Relaxed surfaces of WOF4 (I4/m)

Miller indices refer to the conventional cell with roughly a = 11.1 Å, c = 6.5 Å. A slab's termination, or an adsorbate's site, needn't be the most stable one. Unless it was free, the lattice is the bulk crystal's, which may come from another functional.

A (112) slab (64 F, 16 O and 16 W atoms), relaxed in r2SCAN+rVV10+U with the first 42 atoms held:
96
Lattice="8.5004 0 0 0 15.7938 0 0 0 28.4917" pbc="T T F"
W 4.887 9.294 11.809
F 4.812 11.133 11.779
F 1.573 6.522 11.945
F 0.614 2.232 12.037
F 5.594 7.508 12.091
W 6.039 5.261 12.268
O 6.424 3.637 12.421
F 1.41 14.419 12.355
F 6.975 9.772 12.641
F 7.698 6.022 12.929
O 8.249 12.156 13.148
F 4.762 1.375 13.215
W 0.133 10.533 13.302
F 0.578 8.286 13.479
F 5.558 13.561 13.532
F 4.599 9.272 13.625
F 1.36 4.661 13.79
W 1.285 6.5 13.76
F 5.395 5.665 13.942
F 1.842 10.614 13.982
O 2.215 0.982 14.131
O 2.793 6.915 14.361
F 8.113 2.232 14.55
F 3.166 13.077 14.509
W 3.723 1.397 14.731
F 3.648 3.236 14.702
F 0.409 14.419 14.867
F 7.95 10.129 14.96
F 4.43 15.404 15.013
W 4.875 13.158 15.19
F 0.246 6.522 15.277
O 5.26 11.534 15.344
F 5.81 1.875 15.563
F 6.534 13.919 15.851
O 7.085 4.26 16.071
F 3.598 9.272 16.137
W 7.47 2.636 16.224
F 7.914 0.389 16.401
F 3.435 1.375 16.547
F 4.394 5.665 16.454
F 0.196 12.558 16.712
W 0.121 14.397 16.683
F 6.606 1.69 7.62
F 7.503 13.127 7.992
F 2.17 2.33 8.79
F 2.824 14.38 9.061
F 6.999 15.455 9.095
O 4.524 0.824 9.201
W 6.098 1.371 9.362
F 5.333 13.322 9.471
F 8.287 2.042 9.61
F 5.802 3.163 9.647
W 7.142 13.261 9.793
F 0.489 13.825 9.936
F 5.897 9.244 10.268
O 7.321 11.681 10.319
W 1.429 2.661 10.445
O 1.144 4.307 10.368
F 1.721 0.373 10.529
F 6.722 5.679 10.608
W 2.498 14.414 10.871
F 2.628 12.585 10.98
F 6.442 1.073 11.138
F 3.088 2.602 11.244
O 3.368 8.888 11.235
F 6.941 14.181 11.369
O 3.963 14.899 11.526
F 4.325 5.174 11.608
F 0.798 10.125 11.635
F 0.683 2.723 16.884
F 4.21 13.566 16.857
O 1.045 8.792 16.966
F 6.567 9.51 17.123
F 1.92 5.295 17.248
O 1.64 14.803 17.257
F 7.066 6.824 17.354
F 2.38 11.106 17.511
W 2.51 9.277 17.621
F 6.786 2.218 17.883
W 3.579 5.236 18.047
F 3.287 7.524 17.963
O 3.864 3.59 18.124
O 6.187 12.01 18.173
F 7.611 14.446 18.223
F 4.519 9.865 18.555
W 6.366 10.429 18.698
F 7.706 4.734 18.845
F 5.221 5.855 18.882
F 8.175 10.369 19.02
W 7.411 6.526 19.13
O 0.484 7.073 19.291
F 6.509 8.235 19.397
F 2.184 9.31 19.431
F 2.838 5.567 19.702
F 6.005 10.564 20.5
F 6.903 6.207 20.871

A (110) slab (32 F, 8 O and 8 W atoms), relaxed in r2SCAN+rVV10+U with the first 24 atoms held:
48
Lattice="6.2914 0 0 3.1457 7.8969 0 0 0 31.1559" pbc="T T F"
F 6.291 1.875 12.019
O 3.146 3.637 12.612
W 3.146 5.261 13.026
F 4.939 5.665 13.005
F 7.644 5.665 13.005
F 3.146 7.508 13.505
F 1.794 1.375 13.862
F 4.498 1.375 13.862
W 6.291 1.397 14.266
F 6.291 3.236 14.347
F 3.146 5.18 14.866
O 6.291 6.915 15.267
O 6.291 0.982 15.889
F 3.146 2.717 16.29
F 6.291 4.661 16.809
W 6.291 6.5 16.89
F 4.498 6.522 17.294
F 8.085 6.522 17.294
F 3.146 0.389 17.651
W 3.146 2.636 18.13
F 1.352 2.232 18.151
F 4.939 2.232 18.151
O 3.146 4.26 18.544
F 6.291 6.022 19.137
O 3.146 6.882 7.357
F 6.291 2.812 8.414
F 3.146 4.67 8.937
W 3.146 6.51 8.988
F 4.941 6.542 9.391
F 7.642 6.542 9.391
F 6.291 0.41 9.721
F 1.791 2.241 10.246
F 4.501 2.241 10.246
W 6.291 2.662 10.243
O 6.291 4.272 10.703
F 3.146 6.034 11.244
F 3.146 1.863 19.912
O 6.291 3.624 20.452
W 6.291 5.235 20.913
F 4.501 5.656 20.909
F 8.082 5.656 20.909
F 6.291 7.487 21.435
F 1.35 1.355 21.765
F 4.941 1.355 21.765
W 3.146 1.387 22.168
F 3.146 3.227 22.219
F 6.291 5.085 22.742
O 3.146 1.015 23.799

A (101) slab (32 F, 8 O and 8 W atoms), relaxed in r2SCAN+rVV10+U with the first 16 atoms held:
48
Lattice="8.5004 0 0 1.1641 8.4203 0 0 0 25.8506" pbc="T T F"
F 1.742 0.124 10.97
O 5.121 6.952 11.322
F 5.763 0.998 11.45
W 1.298 2.293 11.584
O 0.912 3.869 12.004
F 2.574 6.266 12.045
F 3.006 2.132 12.251
F 6.723 5.053 12.851
F 0.614 1.339 12.999
F 4.33 4.259 13.6
F 4.762 0.126 13.806
O 6.424 2.523 13.847
W 6.039 4.099 14.266
F 1.573 5.394 14.401
O 3.379 7.86 14.529
F 5.594 6.267 14.88
F 8.594 6.581 7.552
F 7.006 2.323 8.342
F 3.927 7.432 8.917
F 6.422 6.143 8.973
O 4.49 1.604 9.129
O 8.519 4.485 9.329
W 8.23 6.134 9.301
F 7.876 8.41 9.287
F 1.557 6.723 9.611
W 6.022 1.736 9.786
F 1.954 2.488 9.878
F 3.659 5.038 10.016
F 5.979 3.431 10.506
W 3.615 6.777 10.61
F 8.141 1.802 10.695
F 8.012 6.546 11.075
F 8.988 8.266 14.775
F 7.695 4.59 15.156
W 4.886 8.035 15.24
F 1.357 2.96 15.345
F 3.678 1.353 15.834
F 5.382 3.904 15.973
W 1.314 4.656 16.064
F 6.944 8.089 16.239
W 7.606 0.258 16.55
O 7.318 1.907 16.522
F 9.124 6.402 16.564
O 2.846 4.788 16.722
F 0.914 0.249 16.878
F 4.573 7.38 16.934
F 8.831 4.069 17.509
F 8.407 8.231 18.299

A (121) slab (48 F, 12 O and 12 W atoms), relaxed in r2SCAN+rVV10+U with the first 34 atoms held:
72
Lattice="8.5004 0 0 3.4924 11.7993 0 0 0 29.3798" pbc="T T F"
F 5.335 5.271 11.87
F 3.854 10.437 12.075
W 3.626 5.723 12.385
F 6.23 11.503 12.362
F 6.016 8.886 12.51
F 8.305 7.256 12.958
F 8.091 4.639 13.106
W 10.695 10.419 13.083
F 1.967 5.705 13.393
F 8.986 10.871 13.598
F 4.269 6.697 13.806
F 7.887 0.122 13.893
F 4.07 4.088 13.936
F 3.738 1.571 14.044
O 11.08 9.219 14.186
W 8.38 6.002 14.305
O 6.285 2.514 14.365
O 6.871 6.171 15.015
W 4.777 2.683 15.075
O 5.569 11.266 15.193
F 9.418 7.115 15.336
F 9.087 4.598 15.444
F 5.27 8.564 15.487
F 8.888 1.989 15.574
F 7.663 9.614 15.781
F 2.69 2.981 15.987
F 5.066 4.047 16.274
W 5.954 10.066 16.297
F 4.852 1.43 16.422
F 10.633 11.599 16.87
W 1.031 2.962 16.995
F 10.419 8.982 17.018
F 4.295 10.047 17.305
F 7.822 3.414 17.51
F 1.264 1.036 7.698
O 9.445 3.496 8.921
F 3.172 1.989 9.183
W 1.34 1.919 9.314
F 5.918 3.039 9.262
F 5.514 0.443 9.363
F 8.024 1.242 9.502
F 5.293 11.523 9.966
F 4.94 9.012 10.117
O 7.488 9.958 10.5
W 6.043 1.745 10.554
F 1.377 1.954 11.151
W 5.961 10.137 11.159
O 3.263 6.943 11.299
O 4.671 2.015 11.476
F 7.287 2.756 11.458
F 2.921 4.246 11.527
F 6.754 0.25 11.568
F 10.055 9.434 11.664
F 6.594 11.051 17.715
F 6.403 8.435 17.811
F 1.735 4.439 17.853
F 5.87 5.93 17.922
O 8.486 6.67 17.904
O 1.394 1.743 18.08
F 3.28 6.732 18.229
W 10.688 10.348 18.221
W 7.114 6.941 18.826
O 9.161 10.527 18.88
F 11.709 11.473 19.263
F 2.856 8.962 19.414
F 5.133 7.444 19.878
F 7.643 8.243 20.016
F 7.239 5.646 20.118
W 3.317 6.767 20.066
F 9.985 6.697 20.196
O 3.712 5.189 20.459
F 3.393 7.65 21.681

A (310) slab (48 F, 12 O and 12 W atoms), relaxed in r2SCAN+rVV10+U with the first 46 atoms held:
72
Lattice="6.2914 0 0 3.1457 17.658 0 0 0 30.0225" pbc="T T F"
O 6.291 7.811 11.641
F 3.146 15.807 11.97
O 6.291 13.965 12.228
F 6.291 4.11 12.462
W 6.291 12.328 12.583
F 4.498 11.977 12.783
F 8.085 11.977 12.783
F 1.794 2.228 12.861
F 4.498 2.228 12.861
W 6.291 2.428 13.213
F 6.291 10.104 13.16
F 6.291 0.49 13.331
W 6.291 8.167 13.278
F 1.794 8.367 13.629
F 4.498 8.367 13.629
F 4.939 16.276 13.708
F 7.644 16.276 13.708
W 3.146 15.925 13.908
F 6.291 6.485 14.028
O 3.146 14.287 14.263
F 3.146 4.514 14.433
F 6.291 12.446 14.521
O 6.291 2.783 14.85
O 3.146 0.748 15.172
F 6.291 8.744 15.502
F 3.146 16.675 15.589
O 3.146 6.902 15.759
F 6.291 14.704 15.994
W 3.146 5.265 16.115
F 1.352 4.913 16.315
F 4.939 4.913 16.315
F 4.498 12.823 16.393
F 8.085 12.823 16.393
F 3.146 3.041 16.692
W 6.291 13.023 16.745
W 3.146 1.103 16.81
F 6.291 11.085 16.862
F 1.352 1.303 17.161
F 4.939 1.303 17.161
F 1.794 9.213 17.239
F 4.498 9.213 17.239
W 6.291 8.861 17.439
F 6.291 17.08 17.56
O 6.291 7.224 17.795
F 3.146 5.383 18.053
O 6.291 13.378 18.382
F 6.291 1.027 7.37
O 3.146 14.852 8.107
O 6.291 3.387 8.714
W 6.291 1.749 9.056
F 1.795 1.391 9.257
F 4.496 1.391 9.257
F 3.146 17.167 9.616
W 3.146 15.231 9.737
F 4.942 15.435 10.081
F 7.641 15.435 10.081
F 3.146 13.556 10.499
F 6.291 11.6 10.898
F 6.291 1.844 10.996
F 3.146 1.688 19.026
F 6.291 9.59 19.124
F 3.146 7.634 19.524
F 1.35 5.754 19.942
F 4.942 5.754 19.942
W 3.146 5.959 20.285
F 3.146 4.023 20.407
F 1.351 2.141 20.766
F 4.941 2.141 20.766
W 3.146 1.782 20.967
O 3.146 0.144 21.309
O 3.146 6.338 21.915
F 3.146 2.505 22.652

A (231) slab (64 F, 16 O and 16 W atoms), relaxed in r2SCAN+rVV10+U with the first 58 atoms held:
96
Lattice="8.5004 0 0 -2.6798 16.6092 0 0 0 30.9169" pbc="T T F"
F 6.758 0.425 11.962
W -0.231 15.087 12.055
F -0.409 5.057 12.46
F 1.967 6.16 12.488
F 4.269 7.221 12.655
F 3.88 14.53 12.704
F 2.738 0.085 12.899
O 5.569 11.989 12.928
F -2.318 15.591 12.871
W -0.121 6.664 13.304
F 4.07 4.717 13.397
F -0.156 14.186 13.659
F 5.27 9.432 13.85
F -0.837 10.522 13.888
W 4.523 15.811 13.855
O 6.871 6.996 13.954
F 0.918 7.988 14.044
F 3.738 2.296 14.094
O 6.285 3.288 14.184
F 2.814 16.371 14.25
F 7.887 0.852 14.288
W 5.954 11.082 14.283
F 2.132 12.707 14.479
F 0.586 5.567 14.741
W 4.777 3.62 14.834
F 1.919 10.198 15.239
O 4.908 14.904 15.21
F 4.295 11.302 15.267
F -1.903 12.363 15.434
F 0.387 3.062 15.483
O 2.077 0.522 15.707
F 2.69 4.124 15.65
F 5.066 5.227 15.678
W 2.207 11.806 16.083
F 6.398 9.858 16.175
F 4.852 2.719 16.438
W 1.031 4.343 16.634
F -0.902 14.574 16.629
O 0.699 12.137 16.733
F 1.491 15.664 16.667
F 3.246 13.13 16.823
F 6.067 7.437 16.873
F -0.678 4.904 17.029
O 0.113 8.43 16.962
F 1.715 5.994 17.067
W -0.218 16.224 17.062
F 7.14 1.24 17.258
F 2.915 10.709 17.52
W -1.395 8.761 17.613
O 1.416 3.436 17.989
F 4.247 15.34 18.018
F -1.877 16.444 18.046
F 3.105 0.896 18.213
F 2.715 8.204 18.262
F 5.018 9.266 18.429
F -1.106 10.369 18.457
W 7.215 0.339 18.862
F 0.226 15 18.954
F 1.264 0.255 8.045
O 0.967 2.946 8.615
F 5.897 2.613 9.091
F 3.172 1.525 9.267
W 1.338 1.511 9.392
F 8.013 0.922 9.721
F 5.511 0.107 9.778
O 3.276 6.866 10.15
W 6.035 1.647 10.643
F -0.91 16.152 10.573
F 2.906 4.311 11.018
F 5.322 5.352 11.115
F 1.363 1.999 11.163
F 7.277 2.842 11.287
F -1.256 13.746 11.314
O 1.289 14.755 11.44
O 4.664 2.112 11.487
W 3.623 5.943 11.501
F -0.214 7.567 11.709
F 7.198 7.858 19.208
W 3.361 9.482 19.416
O 2.321 13.313 19.43
O 5.695 0.67 19.477
F -0.26 1.68 19.603
F -0.292 12.583 19.63
F 1.663 10.073 19.801
F 5.621 13.426 19.754
F 4.079 11.115 19.899
W 0.95 13.779 20.274
F 5.215 15.882 20.344
O 3.709 8.559 20.766
F 1.473 15.318 21.139
F -1.029 14.504 21.196
W 5.646 13.915 21.525
F 3.813 13.9 21.65
F 1.088 12.812 21.826
O 6.017 12.48 22.302
F 5.721 15.17 22.872

A (100) slab (32 F, 8 O and 8 W atoms), relaxed in r2SCAN+rVV10+U with the first 24 atoms held:
48
Lattice="6.2914 0 0 0 11.1679 0 0 0 28.743" pbc="T T F"
F 0 6.958 11.947
F 1.794 2.551 12.186
F 4.498 2.551 12.186
W 0 2.852 12.456
F 0 9.567 12.63
F 3.146 5.217 12.954
F 0 1.051 13.181
O 3.146 7.901 13.457
O 0 3.706 13.897
F 1.794 10.562 14.13
F 4.498 10.562 14.13
W 3.146 6.46 14.312
W 0 10.291 14.431
F 1.352 6.19 14.613
F 4.939 6.19 14.613
O 3.146 1.877 14.846
O 0 8.85 15.286
F 3.146 4.533 15.562
F 0 0.367 15.789
F 3.146 7.185 16.113
W 3.146 2.732 16.287
F 1.352 3.033 16.557
F 4.939 3.033 16.557
F 3.146 9.793 16.796
F 0 10.841 7.349
O 0 2.336 7.889
W 0 0.886 8.725
F 1.794 0.604 9.029
F 4.497 0.604 9.029
O 0 7.42 9.268
F 0 10.096 9.953
F 0 1.581 10.539
W 0 8.301 10.69
F 1.795 8.607 10.956
F 4.496 8.607 10.956
F 0 4.205 11.215
F 3.146 1.379 17.528
F 1.351 8.145 17.787
F 4.941 8.145 17.787
W 3.146 8.45 18.053
F 3.146 4.003 18.204
F 3.146 6.656 18.79
O 3.146 9.332 19.475
F 1.352 4.98 19.714
F 4.94 4.98 19.714
W 3.146 4.698 20.018
O 3.146 3.248 20.854
F 3.146 5.911 21.394

A (130) slab (48 F, 12 O and 12 W atoms), relaxed in r2SCAN+rVV10+U with the first 44 atoms held:
72
Lattice="6.2914 0 0 3.1457 17.658 0 0 0 30.3014" pbc="T T F"
W 3.146 14.675 11.689
F 4.939 15.046 11.851
F 7.644 15.046 11.851
W 3.146 6.993 12.168
F 1.352 6.832 12.539
F 4.939 6.832 12.539
O 6.291 4.249 12.646
F 6.291 1.503 12.806
F 3.146 16.471 13.122
F 3.146 13.781 13.299
F 3.146 10.941 13.471
F 3.146 8.25 13.648
F 3.146 5.56 13.964
O 3.146 2.814 14.124
F 1.794 0.231 14.231
F 4.498 0.231 14.231
O 6.291 15.153 14.433
W 6.291 0.07 14.602
F 6.291 12.447 14.805
F 4.939 9.675 14.919
F 7.644 9.675 14.919
W 3.146 10.046 15.08
W 3.146 4.081 15.221
F 1.352 4.452 15.382
F 4.939 4.452 15.382
F 6.291 1.68 15.497
W 6.291 14.056 15.7
O 3.146 16.632 15.868
F 4.498 13.895 16.071
F 8.085 13.895 16.071
O 3.146 11.312 16.177
F 3.146 8.566 16.337
F 3.146 5.876 16.654
F 3.146 3.186 16.83
F 3.146 0.346 17.003
F 6.291 15.313 17.179
F 6.291 12.623 17.496
O 6.291 9.877 17.656
F 1.352 7.295 17.762
F 4.939 7.295 17.762
W 3.146 7.133 18.133
F 4.498 16.738 18.451
F 8.085 16.738 18.451
W 6.291 17.109 18.612
O 6.291 1.025 7.359
F 3.146 15.991 7.73
W 3.146 17.591 8.628
F 4.94 17.426 9.007
F 7.643 17.426 9.007
F 6.291 3.902 9.956
F 6.291 1.189 10.11
F 3.146 16.153 10.431
O 3.146 13.399 10.607
O 3.146 8.075 10.892
F 3.146 5.382 11.279
F 1.792 2.607 11.372
F 4.5 2.607 11.372
W 6.291 2.985 11.545
W 6.291 11.141 18.756
F 4.5 11.52 18.929
F 8.083 11.52 18.929
F 3.146 8.745 19.022
O 3.146 6.051 19.41
O 3.146 0.727 19.695
F 6.291 15.632 19.871
F 6.291 12.937 20.192
F 6.291 10.224 20.346
F 4.497 14.358 21.294
F 8.085 14.358 21.294
W 6.291 14.193 21.674
F 6.291 15.793 22.571
O 6.291 13.102 22.942

A (301) slab (64 F, 16 O and 16 W atoms), relaxed in r2SCAN+rVV10+U with the first 60 atoms held:
96
Lattice="11.1679 0 0 5.5839 10.9654 0 0 0 31.5971" pbc="T T F"
W 10.291 6.867 11.742
F 7.185 10.43 11.897
O 3.706 6.595 12.202
F 6.19 8.123 12.275
F 8.617 1.235 12.428
F 15.701 10.15 12.371
F 2.551 4.18 12.762
F 12.218 6.23 12.819
F 10.562 8.257 12.915
O 13.045 9.785 12.987
F 9.567 5.95 13.293
W 14.02 5.861 13.442
W 6.46 9.513 13.447
F 5.951 2.007 13.778
F 8.617 3.562 13.805
F 6.958 5.602 13.881
F 0.606 0.245 14.101
O 3.267 1.751 14.211
O 7.901 9.078 14.183
F 10.562 10.585 14.292
F 4.21 5.228 14.513
F 13.719 7.267 14.588
F 5.217 8.822 14.616
W 4.707 1.316 14.946
W 8.316 4.968 14.951
F 12.769 4.88 15.101
O 9.29 1.044 15.406
F 11.774 2.572 15.479
F 10.117 4.599 15.575
F 8.617 6.649 15.632
F 6.634 0.679 16.022
F 13.719 9.594 15.965
F 4.978 2.706 16.119
O 7.461 4.234 16.191
F 3.983 0.399 16.496
W 8.436 0.31 16.646
W 12.044 3.962 16.651
F 5.951 7.422 16.981
F 8.617 8.977 17.009
F 1.374 0.051 17.084
F 11.774 5.659 17.305
O 2.317 3.527 17.387
O 14.434 7.166 17.414
F 4.978 5.034 17.496
F 15.377 10.642 17.716
F 8.135 1.716 17.792
F 10.801 3.271 17.82
W 4.707 6.731 18.15
W 8.316 10.383 18.155
F 12.769 10.294 18.305
O 9.29 6.458 18.61
F 11.774 7.987 18.682
F 3.033 1.099 18.836
F 10.117 10.014 18.778
F 8.135 4.043 19.169
F 6.634 6.094 19.226
F 4.978 8.121 19.322
O 7.461 9.649 19.395
F 3.983 5.813 19.7
W 12.044 9.377 19.855
F 11.433 1.068 6.921
O 8.807 1.341 7.567
F 15.818 10.042 8.148
W 10.245 0.911 8.308
F 10.814 2.517 9.02
O 3.304 1.812 9.18
F 1.014 0.31 9.412
F 8.814 10.11 9.837
F 9.568 0.572 10.099
W 2.641 0.817 10.35
F 11.522 7.583 10.582
F 14.202 9.126 10.582
F 6.939 0.178 10.697
O 8.849 7.304 11.014
F 10.572 5.17 11.075
F 1.557 1.979 11.276
F 3.942 0.877 11.649
W 13.896 10.522 11.746
F 12.81 4.402 19.948
W 8.44 5.722 19.851
F 4.027 3.299 20.321
F 6.179 0.108 20.522
O 13.487 8.94 20.583
F 9.813 5.101 20.9
F 8.134 7.117 21.015
F 10.814 8.66 21.015
W 2.943 4.461 21.247
F 7.184 4.707 21.498
F 13.522 6.134 21.76
F 4.57 4.968 22.185
O 2.28 3.466 22.417
F 5.938 2.762 22.577
W 6.507 4.367 23.289
F 6.517 6.202 23.45
O 7.944 3.938 24.03
F 5.319 4.211 24.677

A (140) slab (128 F, 32 O and 32 W atoms), relaxed in r2SCAN+rVV10+U with the first 106 atoms held:
192
Lattice="6.2914 0 0 0 46.0463 0 0 0 29.8272" pbc="T T F"
F 3.146 5.394 11.596
W 3.146 6.93 12.612
W 3.146 14.627 12.723
F 0 1.407 12.826
F 0 12.212 12.814
O 0 25.727 12.787
F 1.352 28.471 12.795
F 4.939 28.471 12.795
F 0 36.51 12.829
O 0 4.158 12.877
F 1.352 14.984 12.913
F 4.939 14.984 12.913
F 1.352 20.228 12.852
F 4.939 20.228 12.852
O 0 31.054 12.887
F 0 33.804 12.938
F 0 39.207 12.859
F 0 42.052 12.905
F 0 44.748 12.935
F 1.352 6.741 12.969
F 4.939 6.741 12.969
O 0 9.485 12.977
W 3.146 20.585 13.041
F 0 23 12.95
W 3.146 28.282 13.153
W 0 24.536 13.966
F 1.794 0.03 14.149
F 4.498 0.03 14.149
W 0 32.233 14.078
O 3.146 43.333 14.142
O 3.146 2.614 14.241
F 3.146 8.07 14.183
F 3.146 10.766 14.214
F 3.146 19.013 14.181
O 3.146 21.764 14.231
F 3.146 29.818 14.168
F 1.794 37.834 14.206
F 4.498 37.834 14.206
F 3.146 5.364 14.292
F 3.146 13.611 14.259
F 3.146 16.307 14.29
F 1.794 24.347 14.323
F 4.498 24.347 14.323
O 3.146 27.091 14.331
F 1.794 32.59 14.267
F 4.498 32.59 14.267
F 3.146 40.606 14.305
W 0 38.191 14.395
W 0 45.888 14.507
W 3.146 42.142 15.32
W 3.146 3.792 15.432
F 0 1.377 15.523
O 0 14.892 15.496
F 1.352 17.636 15.504
F 4.939 17.636 15.504
F 0 25.676 15.538
F 0 36.619 15.535
F 1.352 4.15 15.621
F 4.939 4.15 15.621
F 1.352 9.393 15.56
F 4.939 9.393 15.56
O 0 20.22 15.596
F 0 22.97 15.647
F 0 28.372 15.568
F 0 31.217 15.614
F 0 33.913 15.644
O 0 39.37 15.586
W 3.146 9.751 15.749
F 0 12.166 15.659
F 1.352 41.953 15.678
F 4.939 41.953 15.678
O 0 44.697 15.686
W 3.146 17.447 15.861
W 0 13.702 16.675
W 0 21.398 16.786
F 3.146 8.179 16.889
O 3.146 10.929 16.94
F 3.146 18.983 16.877
F 1.794 26.999 16.915
F 4.498 26.999 16.915
O 3.146 32.498 16.85
F 1.794 35.242 16.858
F 4.498 35.242 16.858
F 3.146 43.282 16.892
F 3.146 45.978 16.922
F 3.146 2.777 16.968
F 3.146 5.473 16.998
F 1.794 13.513 17.032
F 4.498 13.513 17.032
O 3.146 16.257 17.04
F 1.794 21.756 16.976
F 4.498 21.756 16.976
F 3.146 29.772 17.013
O 3.146 37.826 16.95
F 3.146 40.576 17.001
W 0 27.357 17.104
W 0 35.053 17.216
W 3.146 31.308 18.029
F 1.352 6.802 18.212
F 4.939 6.802 18.212
F 0 25.785 18.244
F 0 36.589 18.231
O 0 28.535 18.294
F 1.352 44.605 18.269
F 4.939 44.605 18.269
O 0 33.863 18.394
O 0 1.349 7.363
F 0 44.684 7.515
W 0 0.16 8.54
O 3.146 18.926 8.705
F 3.146 16.216 8.905
F 1.794 46.009 8.905
F 4.498 46.009 8.905
W 3.146 17.757 9.903
F 0 1.293 10.117
O 0 36.562 10.073
F 0 4.015 10.168
F 0 9.72 10.2
F 0 33.849 10.235
O 0 41.856 10.193
F 0 44.619 10.217
F 1.35 17.567 10.265
F 4.941 17.567 10.265
W 0 35.376 11.253
O 3.146 8.12 11.431
F 1.762 11.051 11.419
F 4.53 11.051 11.419
W 0 43.053 11.362
F 1.792 2.617 11.481
F 4.5 2.617 11.481
O 3.146 13.475 11.51
F 3.146 18.914 11.462
F 3.146 21.618 11.524
F 3.146 27.407 11.514
F 1.796 43.412 11.545
F 4.496 43.412 11.545
F 3.146 16.216 11.606
F 1.795 35.179 11.616
F 4.497 35.179 11.616
W 0 2.981 11.684
W 0 10.665 11.792
W 3.146 39.001 18.144
F 0 12.051 18.272
F 0 14.807 18.269
F 0 20.364 18.302
F 1.354 39.365 18.346
F 4.938 39.365 18.346
F 0 23.073 18.379
F 1.351 31.126 18.389
F 4.94 31.126 18.389
W 3.146 44.969 18.46
W 3.146 6.616 18.575
O 0 9.541 19.399
O 3.146 0.116 19.634
F 3.146 8.151 19.586
F 1.794 24.422 19.568
F 4.498 24.422 19.568
F 3.146 29.661 19.622
F 3.146 32.416 19.622
F 3.146 43.403 19.606
F 3.146 37.964 19.658
F 3.146 40.685 19.711
O 3.146 5.436 19.762
F 0 16.986 19.827
W 0 24.238 19.936
W 0 11.116 19.973
F 1.793 11.53 19.992
F 4.498 11.53 19.992
F 1.792 15.086 20.161
F 4.5 15.086 20.161
W 0 15.291 20.53
F 0 13.346 20.62
O 3.146 27.149 20.747
F 0 25.785 20.93
F 1.352 42.017 20.92
F 4.94 42.017 20.92
O 0 23.075 21.14
F 3.146 34.594 21.182
W 3.146 28.722 21.323
F 1.353 29.138 21.342
F 4.938 29.138 21.342
W 3.146 41.823 21.286
F 1.354 32.695 21.514
F 4.937 32.695 21.514
F 0 10.857 21.787
W 3.146 32.898 21.884
F 3.146 30.954 21.973
O 0 15.62 22.171
F 3.146 43.346 22.308
O 3.146 40.635 22.465
F 3.146 28.46 23.136
O 3.146 33.227 23.525
